Relaxed surfaces of Be2Ge2As3P (C2)

Miller indices refer to the conventional cell with roughly a = 12.1 Å, b = 5.4 Å, c = 5.4 Å, beta = 116.4°. A slab's termination, or an adsorbate's site, needn't be the most stable one. Unless it was free, the lattice is the bulk crystal's, which may come from another functional.

A (11-1) slab (9 As, 6 Be, 6 Ge and 3 P atoms), relaxed in r2SCAN+rVV10 with the first 8 atoms held:
24
Lattice="6.5432 0 0 -2.2014 6.1631 0 0 0 23.541" pbc="T T F"
As -0.613 3.776 10.719
Ge 1.637 0.03 10.79
As 3.893 0.882 10.95
Be 3.791 3.125 10.894
P 2.776 3.942 12.628
Ge 0.583 3.125 12.716
Be 2.711 6.109 12.714
As 0.493 0.703 12.822
As 3.868 0.662 6.846
As -0.337 3.896 6.831
Ge 4.18 2.967 7.436
Be -0.321 5.996 7.525
Ge 4.958 0.033 8.924
P 0.603 0.873 8.858
Be 0.478 3.047 8.857
As 2.617 3.781 9.05
As 3.695 0.691 14.515
Ge 3.801 3.104 14.569
Be 1.55 0.042 14.736
As -0.489 3.969 14.726
Be 0.788 2.814 16.084
Ge 3.074 6.051 16.11
P 0.701 0.778 16.639
As 2.781 3.723 16.687

A (210) slab (18 As, 12 Be, 12 Ge and 6 P atoms), relaxed in r2SCAN+rVV10 with the first 16 atoms held:
48
Lattice="5.3267 0 0 0.0031 15.1095 0 0 0 23.537" pbc="T T F"
P 2.663 4.59 10.727
As 2.5 0.904 10.818
Be 1.377 2.845 10.82
Ge 1.361 6.534 10.805
As 2.827 8.458 10.819
Ge 1.304 10.333 10.784
As 2.665 12.337 10.921
Be 1.288 14.125 10.872
P 5.328 14.028 12.616
Ge 4.023 0.863 12.694
As 0.162 2.786 12.708
Ge 3.966 4.662 12.673
As 5.165 10.342 12.707
Be 4.042 12.283 12.709
As 5.327 6.666 12.81
Be 3.95 8.454 12.76
As 2.905 4.687 6.816
As 2.689 12.229 6.801
P 2.761 0.845 6.885
As 2.832 8.629 6.855
Ge 1.715 6.69 7.424
Be 1.715 14.125 7.388
Ge 1.665 2.767 7.455
Be 1.61 10.407 7.469
P 5.307 10.262 8.838
Ge 3.943 12.187 8.82
Ge 3.977 0.837 8.895
As 5.154 6.584 8.904
Be 4.01 8.532 8.873
As 0.155 14.072 8.923
Be 3.935 4.697 8.951
As 5.257 2.9 9.059
P 2.6 8.348 14.48
As 2.484 4.667 14.618
Be 1.357 6.6 14.63
Ge 1.363 10.346 14.598
As 2.808 12.268 14.594
As 2.64 0.999 14.709
Be 1.255 2.778 14.696
Ge 1.23 14.124 14.657
Ge 4.276 8.421 16.029
Be 4.35 0.883 16.111
Ge 4.399 4.49 16.057
Be 4.334 12.283 16.148
P 0.144 2.643 16.609
As 0.204 6.52 16.702
As 0.117 10.386 16.718
As 0.047 14.128 16.723

A (31-1) slab (12 As, 8 Be, 8 Ge and 4 P atoms), relaxed in r2SCAN+rVV10 with the first 16 atoms held:
32
Lattice="6.5445 0 0 0.0054 7.5389 0 0 0 24.0527" pbc="T T F"
Ge 2.752 0.977 10.031
Ge 6.027 2.902 10.082
Be 2.678 4.748 10.104
Be 6.048 6.568 10.093
P 0.615 4.833 10.772
As 3.902 6.511 10.752
As 0.501 0.87 10.93
As 3.768 2.972 10.941
Ge 0.583 4.742 13.112
Be 0.503 0.974 13.185
Be 3.874 2.794 13.174
Ge 3.858 6.667 13.163
As 1.728 2.737 13.833
P 4.985 1.059 13.853
As 4.877 4.635 14.011
As 1.599 6.737 14.022
Ge 1.648 6.747 6.585
Ge 4.887 4.836 6.851
Be 4.841 0.998 7.502
Be 1.702 2.895 7.486
As 6.043 2.832 7.632
P 2.74 1.061 7.699
As 2.67 4.816 7.807
As 6.031 6.737 7.824
Ge 4.649 0.545 16.122
As 5.689 5.791 16.231
Be 1.461 6.096 16.176
Ge 1.384 2.48 16.319
Be 4.509 4.032 16.892
P 2.472 4.393 16.884
As 2.426 0.443 17.101
As 5.763 2.264 17.41

A (11-2) slab (15 As, 10 Be, 10 Ge and 5 P atoms), relaxed in r2SCAN+rVV10 with the first 15 atoms held:
40
Lattice="6.5432 0 0 -0.0266 9.9876 0 0 0 25.3744" pbc="T T F"
As 0.467 8.121 10.786
Ge 5.979 3.984 10.977
As 1.691 4.713 11.446
Ge 0.583 0.416 11.602
P 2.776 1.206 11.83
Be 1.59 6.811 12.241
As 3.729 7.48 12.325
Be 2.711 3.181 12.727
As 4.835 3.841 13.112
Ge 3.777 9.691 13.303
As 6.06 0.433 13.772
Ge 4.924 6.124 13.928
P 0.574 6.914 14.156
Be 5.958 2.531 14.567
As 1.554 3.2 14.651
Ge 4.753 9.859 6.938
P 0.555 9.76 7.119
As 1.694 6.086 7.483
As 2.886 2.394 8.183
Be 6.322 5.652 8.245
Be 0.91 1.487 8.339
Ge 1.571 8.298 8.61
As 3.87 8.948 9.049
Ge 2.661 4.562 9.177
P 4.822 5.494 9.614
Be 3.73 1.097 9.854
As 5.914 1.783 9.969
Be 4.891 7.519 10.407
Be 0.458 8.874 15.126
As 2.6 9.527 15.486
Ge 1.582 5.372 15.697
As 3.898 6.168 16.163
Ge 2.629 1.848 16.262
P 4.797 2.616 16.467
Be 4.164 8.365 16.504
Be 5.201 4.581 17.016
As 6.132 8.786 17.358
Ge 6.166 1.119 17.481
As 0.646 4.862 17.931
As 1.412 2.503 18.341

A (51-1) slab (15 As, 10 Be, 10 Ge and 5 P atoms), relaxed in r2SCAN+rVV10 with the first 16 atoms held:
40
Lattice="7.5389 0 0 3.759 9.2447 0 0 0 23.841" pbc="T T F"
P 10.24 7.037 10.236
Ge 2.797 0.056 10.251
As 6.664 6.879 10.348
Be 10.324 9.204 10.294
As 4.8 0.896 11.312
As 0.801 0.709 11.446
Be 4.742 3.139 11.406
Ge 8.408 3.126 11.39
P 6.476 3.962 12.417
Ge 2.792 6.226 12.432
As 2.9 3.805 12.529
Be 6.56 6.129 12.475
As 4.796 7.067 13.493
Be 0.979 0.065 13.587
Ge 4.644 0.051 13.571
As 8.335 6.879 13.627
As 7.728 6.771 6.925
As 5.237 6.944 6.855
Ge 8.366 8.949 7.457
Be 4.813 9.004 7.479
Ge 6.529 3.228 7.667
P 2.723 0.94 8.038
As 6.683 0.707 8.116
Be 2.807 2.991 8.573
As 8.462 3.958 9.088
Ge 4.672 6.235 9.157
Be 8.451 6.23 9.202
As 4.679 3.811 9.258
Ge 6.565 3.21 14.647
P 2.726 0.787 14.673
As 6.705 0.767 14.696
Be 2.999 2.94 14.823
As 8.723 4.111 15.302
Ge 4.574 6.224 15.79
Be 8.631 6.28 15.86
As 4.69 3.788 16.021
Ge 7.467 8.775 16.443
Be 9.772 8.768 16.388
P 10.305 6.909 17.028
As 6.601 6.701 17.053

A (111) slab (12 As, 8 Be, 8 Ge and 4 P atoms), relaxed in r2SCAN+rVV10 with the first 16 atoms held:
32
Lattice="6.5432 0 0 -0.0079 7.5389 0 0 0 24.0786" pbc="T T F"
As 0.441 2.734 10.032
P 3.725 4.825 10.051
As 3.841 0.863 10.209
As 0.571 6.734 10.219
Ge 2.697 2.893 10.884
Ge 5.918 4.737 10.868
Be 2.709 6.559 10.871
Be 5.965 0.969 10.965
P 5.9 1.053 13.133
As 2.608 6.5 13.113
As 2.746 2.961 13.301
As 6.007 4.629 13.29
Ge 1.55 0.964 13.95
Be 4.884 2.786 13.952
Be 1.588 4.735 14.047
Ge 4.864 6.659 13.966
P 1.555 0.823 6.84
As 4.807 6.356 6.778
As 4.927 2.773 7.471
As 1.655 4.445 7.46
Be 0.55 2.528 7.639
Ge 3.688 0.737 7.716
Ge 0.462 6.533 7.781
Be 3.808 4.643 7.888
As 4.867 2.798 16.238
P 1.494 4.698 16.214
As 1.57 0.912 16.391
As 4.878 6.659 16.424
Be 3.748 0.98 16.582
Be 0.531 6.517 16.561
Ge 3.634 4.68 17.139
Ge 0.48 2.901 17.477

A (31-2) slab (15 As, 10 Be, 10 Ge and 5 P atoms), relaxed in r2SCAN+rVV10 with the first 15 atoms held:
40
Lattice="6.5445 0 0 0.0266 9.9867 0 0 0 25.3943" pbc="T T F"
As 1.722 3.848 10.723
Be 3.868 3.217 10.921
As 2.697 7.575 11.225
Ge 4.948 6.702 11.467
As 3.762 1.083 11.602
Ge 6.022 0.314 11.991
P 4.98 4.502 12.269
Be 0.498 3.916 12.601
As 6.092 8.128 13.049
Be 1.694 7.497 13.246
As 0.496 1.868 13.551
Ge 2.747 0.996 13.793
As 1.588 5.363 13.927
Ge 3.847 4.595 14.317
P 2.806 8.783 14.595
As 1.874 3.177 7.042
P 2.62 5.414 7.499
Ge 3.65 1.731 7.843
As 3.727 9.406 8.025
Be 4.557 5.297 8.319
As 5.037 3.281 8.925
Be 5.716 9.054 8.909
Ge 0.706 2.429 9.138
As 5.919 6.826 9.212
Ge 1.682 5.966 9.6
P 0.651 0.204 9.885
Be 2.763 9.6 10.191
Be 4.862 8.212 14.924
As 3.931 2.43 15.38
Be 6.104 1.88 15.643
As 4.992 6.103 15.806
Ge 0.696 5.149 16.19
As 5.979 9.73 16.252
Ge 1.618 8.784 16.674
Be 2.37 2.23 16.927
P 0.496 3.09 17.137
Be 3.738 6.714 17.457
Ge 4.428 8.891 17.833
As 1.606 6.662 17.854
As 2.595 0.396 18.207

A (311) slab (15 As, 10 Be, 10 Ge and 5 P atoms), relaxed in r2SCAN+rVV10 with the first 16 atoms held:
40
Lattice="7.5389 0 0 -3.7568 9.2429 0 0 0 23.8356" pbc="T T F"
As 4.805 2.178 10.209
Be 0.983 4.599 10.242
As 0.805 2.366 10.341
Ge 4.649 4.589 10.26
P -1.046 8.356 11.313
Ge 2.801 1.453 11.352
Be 6.569 1.526 11.43
As 2.917 8.514 11.425
As 1.041 5.252 12.39
Be -2.78 7.673 12.424
Ge 0.885 7.663 12.442
As 4.581 5.44 12.523
P 6.486 2.187 13.494
Ge -0.962 4.527 13.534
As 2.91 2.345 13.606
Be 2.806 4.6 13.611
As 2.884 2.235 6.711
P 6.599 2.159 6.857
Ge 5.742 4.15 7.368
Be 3.431 4.15 7.487
As -2.669 8.361 7.818
Be 4.747 1.596 7.857
Ge 0.999 1.553 8.033
As 0.853 8.731 8.494
P 2.723 5.308 9.134
Ge 2.947 7.674 9.067
As -0.828 5.433 9.208
Be -1.005 7.72 9.22
Be 4.794 1.521 14.63
As -2.959 8.336 14.58
Ge 0.836 1.514 14.674
As 0.896 8.5 14.744
Be -1.031 7.637 15.224
P 2.692 5.198 15.722
As -0.881 5.525 15.81
Ge 2.779 7.651 16.195
Ge 4.694 4.225 16.342
Be 0.858 4.273 16.337
As 5.377 2.06 16.906
As 0.324 2.233 16.971

A (221) slab (36 As, 24 Be, 24 Ge and 12 P atoms), relaxed in r2SCAN+rVV10 with the first 36 atoms held:
96
Lattice="6.5432 0 0 -2.2252 23.4346 0 0 0 25.796" pbc="T T F"
As -0.536 6.71 10.798
As 1.623 18.427 10.798
Ge 4.864 8.847 10.915
Ge 0.48 20.564 10.915
As 2.746 5.104 11.246
As 4.905 16.821 11.246
Be 1.588 7.012 11.5
Be 3.747 18.729 11.5
P 5.9 3.218 11.586
P 1.516 14.936 11.586
Be 4.884 5.106 11.921
Be 0.5 16.823 11.921
As 2.616 1.196 12.117
As 4.775 12.913 12.117
Ge 1.55 3.348 12.398
Ge 3.709 15.065 12.398
As 1.631 11.154 12.781
As 3.79 22.871 12.781
Ge 4.872 1.573 12.898
Ge 0.488 13.29 12.898
As 4.913 9.548 13.229
As 0.528 21.265 13.229
Be 3.755 11.456 13.482
Be -0.629 23.173 13.482
P 1.524 7.662 13.569
P 3.683 19.379 13.569
Be 0.508 9.55 13.904
Be 2.667 21.267 13.904
As 4.783 5.64 14.1
As 0.399 17.357 14.1
Ge 3.717 7.792 14.38
Ge -0.668 19.509 14.38
As 1.639 3.88 14.763
As 3.798 15.598 14.763
Ge 0.495 6.017 14.881
Ge 2.654 17.734 14.881
As 0.554 7.711 6.906
As 2.666 19.39 6.905
Ge 5.907 1.938 7.179
P 3.731 6.005 7.481
P -0.677 17.646 7.558
As 2.546 15.685 8.044
Be 2.418 7.554 8.144
Be -0.08 9.279 8.124
Be 4.544 19.219 8.108
Be 2.021 20.936 8.117
As 0.455 4.053 8.25
Ge 5.867 6.233 8.387
Ge 1.496 17.845 8.411
As 3.968 2.272 8.807
Ge 2.809 4.392 8.854
As 2.657 12.282 8.944
Ge 4.768 16.097 8.902
As 0.583 0.657 9.083
As -0.551 14.024 9.215
Be 1.635 14.215 9.503
Be 6.069 2.563 9.644
P 1.522 22.24 9.633
P -0.62 10.518 9.671
Be 2.728 0.732 9.839
Be 4.711 12.346 9.784
As 2.6 8.512 10.143
As -1.773 20.227 10.094
Ge 1.637 10.741 10.393
Ge 3.748 22.42 10.388
As 4.925 2.296 15.114
As 0.56 13.977 15.193
Be 3.779 4.151 15.363
Be -0.607 15.89 15.454
P 1.488 0.399 15.587
P 3.71 12.03 15.598
Be 0.459 2.266 15.861
Be 2.701 13.945 15.89
As 0.562 10.081 16.124
As 2.646 21.983 16.173
Ge 3.667 0.679 16.36
Ge -0.619 12.201 16.354
As 3.775 8.234 16.792
As -0.678 20.172 16.752
Be 1.502 20.278 16.94
Be -0.6 8.442 16.964
As 2.574 18.372 17.237
As 0.617 6.601 17.319
Ge 2.734 10.569 17.313
Ge -1.701 22.413 17.308
Be 2.784 6.347 17.449
Be 4.749 18.383 17.406
P 3.773 4.453 17.529
P -0.706 16.605 17.532
Ge 5.989 4.587 17.891
As 2.226 14.438 18.095
Ge 4.739 14.689 18.237
As -0.059 2.348 18.29
As 3.973 2.173 18.465
As -0.071 13.066 18.633
Ge 1.368 16.743 18.765

A (100) slab (18 As, 12 Be, 12 Ge and 6 P atoms), relaxed in r2SCAN+rVV10:
48
Lattice="5.3349 0 0 0 10.6534 0 0 0 29.9486" pbc="T T F"
As 4.485 8.372 6.888
As 0.806 10.26 6.882
Ge 2.62 9.289 8.22
Ge 1.976 4.535 8.355
Be 0.244 0.967 8.536
Be 5.104 7.042 8.54
P 1.235 2.622 9.526
As 4.056 5.297 9.518
As 4.012 0.01 9.671
P 1.288 7.971 9.657
Be 5.33 3.939 10.838
Be 0.033 9.28 10.9
Ge 2.601 1.409 10.989
Ge 2.652 6.672 10.991
As 3.999 2.863 12.302
As 1.303 5.134 12.276
As 4.027 8.153 12.308
As 1.303 10.504 12.303
Ge 5.277 1.31 13.656
Be 2.68 4.051 13.672
Ge 5.305 6.62 13.66
Be 2.697 9.368 13.661
P 3.85 0.001 14.974
As 1.467 2.665 14.974
P 3.85 5.329 14.974
As 1.489 7.992 14.974
Be 2.68 1.279 16.276
Ge 5.277 4.02 16.293
Be 2.697 6.616 16.288
Ge 5.305 9.363 16.289
As 3.999 2.467 17.646
As 1.303 5.479 17.646
As 4.027 7.83 17.64
As 1.303 0.196 17.673
Ge 2.601 3.921 18.959
Be 0.033 6.703 19.048
Ge 2.652 9.311 18.958
Be 5.33 1.391 19.11
As 4.012 5.32 20.277
P 1.288 8.012 20.292
As 4.056 0.033 20.431
P 1.235 2.708 20.423
Be 0.244 4.362 21.412
Be 5.104 8.941 21.409
Ge 1.976 0.795 21.593
Ge 2.62 6.694 21.728
As 0.806 5.723 23.067
As 4.485 7.611 23.06

A (51-2) slab (36 As, 24 Be, 24 Ge and 12 P atoms), relaxed in r2SCAN+rVV10 with the first 36 atoms held:
96
Lattice="11.9255 0 0 -2.3925 12.8685 0 0 0 25.7863" pbc="T T F"
Ge 0.649 3.978 10.912
Ge -0.547 10.412 10.912
As 10.696 2.464 11.081
As 9.5 8.899 11.081
Ge 3.061 1.095 11.467
Ge 1.865 7.529 11.467
As -0.096 6.129 11.751
As -1.292 12.563 11.751
Be 4.194 4.713 11.973
Be 2.997 11.147 11.973
As 2.492 3.288 12.314
As 1.296 9.722 12.314
Be 6.539 1.721 12.441
Be 5.343 8.155 12.441
P 4.921 0.289 12.64
P 3.725 6.723 12.64
Ge 7.801 5.302 12.893
Ge 6.605 11.736 12.893
As 5.923 3.789 13.062
As 4.727 10.223 13.062
Ge 10.213 2.419 13.448
Ge 9.017 8.854 13.448
As 8.253 1.019 13.732
As 7.056 7.453 13.732
Be -0.579 6.037 13.954
Be -1.776 12.471 13.954
As 9.645 4.612 14.295
As 8.448 11.046 14.295
Be 1.766 3.045 14.422
Be 0.57 9.479 14.422
P 0.148 1.613 14.621
P -1.048 8.048 14.621
Ge 4.224 0.192 14.874
Ge 3.028 6.626 14.874
As 1.15 5.113 15.043
As -0.046 11.547 15.043
Ge 8.836 7.882 6.587
As 7.479 5.754 7.186
Ge -1.581 11.271 7.201
As 7.18 12.362 7.32
As 9.032 3.855 7.636
As 8.262 10.112 7.947
Ge -0.924 5.042 8.034
As -1.228 7.359 8.225
As 11.747 0.393 8.319
Be 1.373 1.994 8.381
Be 0.587 8.52 8.496
Ge 5.49 2.649 8.553
P 1.186 4.12 8.604
Ge 4.417 9.099 8.567
P 0.173 10.557 8.701
Be 2.855 5.477 8.912
Be 1.724 11.982 8.923
As 3.439 1.22 9.042
As 2.465 7.614 9.098
Ge 5.643 12.623 9.403
Ge 6.657 6.177 9.472
As 3.645 11.203 9.694
As 4.727 4.69 9.755
Be 8.914 3.429 9.998
Be 7.742 9.813 10.103
As 7.238 1.929 10.233
As 6.053 8.371 10.31
Be 11.325 0.356 10.512
Be 10.113 6.84 10.461
P 8.49 5.411 10.7
P 7.359 11.806 10.752
Ge 5.56 3.668 15.459
Ge 4.283 10.171 15.456
As 3.514 2.351 15.705
As 2.31 8.764 15.747
Be 7.752 0.989 16.032
Be 6.578 7.427 16.062
Be 7.702 10.732 16.23
As 4.902 5.913 16.252
As 3.679 12.372 16.293
Be 8.864 4.242 16.46
P 6.098 9.42 16.697
P 7.244 2.906 16.759
As 8.324 6.351 16.761
Ge 11.398 1.521 16.903
Ge 10.173 7.849 16.873
As 7.128 12.815 16.906
Ge 0.581 5.038 17.434
Ge -0.569 11.584 17.456
As 9.395 10.078 17.559
Be 2.551 2.434 17.711
Be 1.294 8.827 17.724
As 10.569 3.605 17.79
Be 3.619 5.112 17.755
Be 2.379 11.535 17.766
As 1.204 0.821 18.449
As -0.032 7.183 18.432
Ge 7.091 10.81 18.538
P 2.255 4.203 18.849
P 1.018 10.609 18.858

A (101) slab (18 As, 12 Be, 12 Ge and 6 P atoms), relaxed in r2SCAN+rVV10:
48
Lattice="5.3349 0 0 0 15.0958 0 0 0 23.5675" pbc="T T F"
As 1.152 5.759 6.808
As 1.349 9.476 6.827
As 1.249 13.114 6.816
P 1.182 1.923 6.935
Be 2.324 7.57 7.406
Ge 2.317 0.041 7.516
Ge 2.319 3.878 7.454
Be 2.426 11.289 7.486
As 4.055 7.413 8.779
Ge 0.055 9.45 8.823
Be 0.059 1.875 8.873
Be 0.128 5.657 8.925
Ge 0.004 13.117 8.934
As 4.199 3.779 8.95
P 3.918 11.281 8.974
As 4.075 0.091 9.104
As 1.368 1.758 10.715
P 1.249 5.656 10.801
Ge 2.69 7.517 10.799
Be 2.745 11.282 10.811
Ge 2.668 3.795 10.865
As 1.342 9.524 10.909
As 1.512 13.18 10.851
Be 2.726 15.074 10.951
Be 0.059 5.627 12.617
Ge 0 1.81 12.703
As 4.179 7.521 12.717
As 4.009 11.177 12.659
Be 0.077 9.419 12.756
Ge 0.022 13.184 12.768
P 3.917 15.045 12.766
As 4.036 3.848 12.853
As 1.408 5.514 14.464
As 1.532 1.826 14.617
Ge 2.672 7.584 14.634
P 1.25 9.421 14.593
Be 2.796 15.044 14.642
Be 2.727 3.731 14.695
Ge 2.723 11.251 14.744
As 1.388 13.288 14.789
Ge 4.987 1.728 16.113
Ge 4.985 5.565 16.052
Be 5.093 9.412 16.082
Be 4.992 13.131 16.162
P 3.849 3.683 16.633
As 4.017 11.225 16.74
As 3.916 7.587 16.752
As 3.82 14.942 16.759

A (30-1) slab (18 As, 12 Be, 12 Ge and 6 P atoms), relaxed in r2SCAN+rVV10:
48
Lattice="5.3349 0 0 0 15.1002 0 0 0 23.5663" pbc="T T F"
As 1.397 5.529 6.834
As 1.363 13.307 6.805
P 1.221 1.872 6.923
As 1.428 9.38 6.87
Be 0.237 0.077 7.41
Be 0.273 3.687 7.442
Ge 0.214 7.394 7.497
Ge 0.212 11.333 7.473
Ge 2.47 1.91 8.822
As 3.863 3.903 8.799
Be 2.532 5.716 8.874
Be 2.612 9.35 8.915
As 4.025 0.037 8.955
P 3.753 7.519 8.964
Ge 2.525 13.254 8.968
As 3.841 11.211 9.104
As 1.22 9.539 10.686
As 1.365 5.654 10.824
Ge 5.184 7.547 10.846
P 1.091 13.223 10.836
As 1.243 1.783 10.934
Ge 5.173 3.755 10.855
Be 5.28 11.388 10.866
Be 5.257 15.057 10.856
As 3.91 0.128 12.632
Be 2.59 1.954 12.71
P 3.758 3.789 12.731
Be 2.613 5.624 12.7
Ge 2.516 9.465 12.721
As 4.032 11.358 12.742
Ge 2.505 13.256 12.711
As 3.888 7.473 12.88
As 1.173 5.801 14.462
As 1.357 1.874 14.611
Ge 5.192 3.757 14.598
P 1.085 9.493 14.603
Ge 5.138 0.002 14.745
Be 5.279 7.662 14.651
Be 5.199 11.295 14.692
As 1.195 13.109 14.768
Ge 2.879 5.679 16.093
Ge 2.881 9.617 16.07
Be 2.941 13.324 16.124
Be 2.905 1.834 16.156
P 3.888 0.039 16.643
As 4.095 7.631 16.697
As 4.065 11.483 16.732
As 4.03 3.705 16.761

A (11-1) slab (9 As, 6 Be, 6 Ge and 3 P atoms), relaxed in r2SCAN+rVV10 with the first 8 atoms held:
24
Lattice="6.5432 0 0 -2.2014 6.1631 0 0 0 23.5299" pbc="T T F"
P 2.776 3.942 10.719
Ge 0.583 3.125 10.807
Be 2.711 6.109 10.805
As 0.493 0.703 10.913
As 3.755 0.69 12.58
Ge 3.804 3.107 12.651
Be 1.617 0.039 12.755
As -0.484 3.959 12.81
As 2.824 3.679 6.824
P 0.664 0.787 6.917
Be 0.846 2.872 7.438
Ge 2.994 5.923 7.409
As -0.626 3.769 8.801
Ge 1.648 0.016 8.876
Be 3.75 3.186 8.918
As 3.873 0.929 9.015
P 0.579 0.907 14.507
Ge 4.952 0.037 14.6
Be 0.499 3.084 14.66
As 2.644 3.778 14.672
Be 4.123 2.936 16.044
Ge -0.329 5.93 16.033
As 3.951 0.799 16.681
As -0.478 3.713 16.695

A (11-1) slab (15 As, 10 Be, 10 Ge and 5 P atoms), relaxed in r2SCAN+rVV10 with the first 16 atoms held:
40
Lattice="6.5432 0 0 -2.2014 6.1631 0 0 0 31.0799" pbc="T T F"
P 2.776 3.942 12.628
Ge 0.583 3.125 12.716
Be 2.711 6.109 12.714
As 0.493 0.703 12.822
As 3.755 0.69 14.489
Ge 3.804 3.107 14.56
Be 1.617 0.039 14.664
As -0.484 3.959 14.719
P 0.601 0.857 16.398
Ge 4.951 0.039 16.485
Be 0.536 3.024 16.484
As 2.66 3.78 16.591
Ge 1.629 0.021 18.329
As -0.621 3.768 18.258
Be 3.784 3.116 18.433
As 3.885 0.874 18.489
As 3.881 0.655 6.838
As -0.331 3.896 6.825
Ge 4.19 2.959 7.435
Be -0.307 5.994 7.526
Be 0.492 3.044 8.844
Ge 4.972 0.026 8.915
P 0.617 0.871 8.862
As 2.631 3.774 9.055
As -0.603 3.778 10.698
Ge 1.65 0.036 10.801
As 3.913 0.873 10.94
Be 3.797 3.114 10.913
Ge 0.585 3.122 20.249
P 2.78 3.931 20.165
Be 2.706 6.093 20.246
As 0.496 0.695 20.373
As 3.698 0.679 22.052
Ge 3.806 3.093 22.106
Be 1.554 0.033 22.281
As -0.485 3.961 22.264
Be 0.792 2.807 23.623
Ge 3.079 6.039 23.646
P 0.702 0.772 24.181
As 2.787 3.711 24.224

A (11-1) slab (15 As, 10 Be, 10 Ge and 5 P atoms), relaxed in r2SCAN+rVV10 with the first 16 atoms held:
40
Lattice="6.5432 0 0 -2.2014 6.1631 0 0 0 31.0688" pbc="T T F"
As 3.755 0.69 12.58
Ge 3.804 3.107 12.651
Be 1.617 0.039 12.755
As -0.484 3.959 12.81
P 0.601 0.857 14.489
Ge 4.951 0.039 14.576
Be 0.536 3.024 14.575
As 2.66 3.78 14.682
As -0.621 3.768 16.349
Ge 1.629 0.021 16.42
Be 3.784 3.116 16.524
As 3.885 0.874 16.58
Ge 0.575 3.116 18.346
P 2.768 3.934 18.258
Be 2.703 6.101 18.344
As 0.485 0.694 18.452
As 2.825 3.671 6.821
P 0.673 0.774 6.924
Be 0.85 2.86 7.441
Ge 3.002 5.911 7.416
As -0.622 3.757 8.804
Ge 1.656 0.004 8.883
Be 3.753 3.179 8.913
As 3.879 0.923 9.019
P 2.773 3.938 10.708
Ge 0.58 3.108 10.812
Be 2.723 6.114 10.814
As 0.507 0.685 10.924
As 3.762 0.67 20.128
Ge 3.796 3.088 20.171
Be 1.618 0.033 20.285
As -0.491 3.94 20.37
P 0.581 0.891 22.046
Ge 4.955 0.019 22.146
Be 0.499 3.068 22.213
As 2.645 3.759 22.203
Be 4.12 2.917 23.58
Ge -0.325 5.914 23.576
As 3.954 0.782 24.227
As -0.485 3.699 24.243
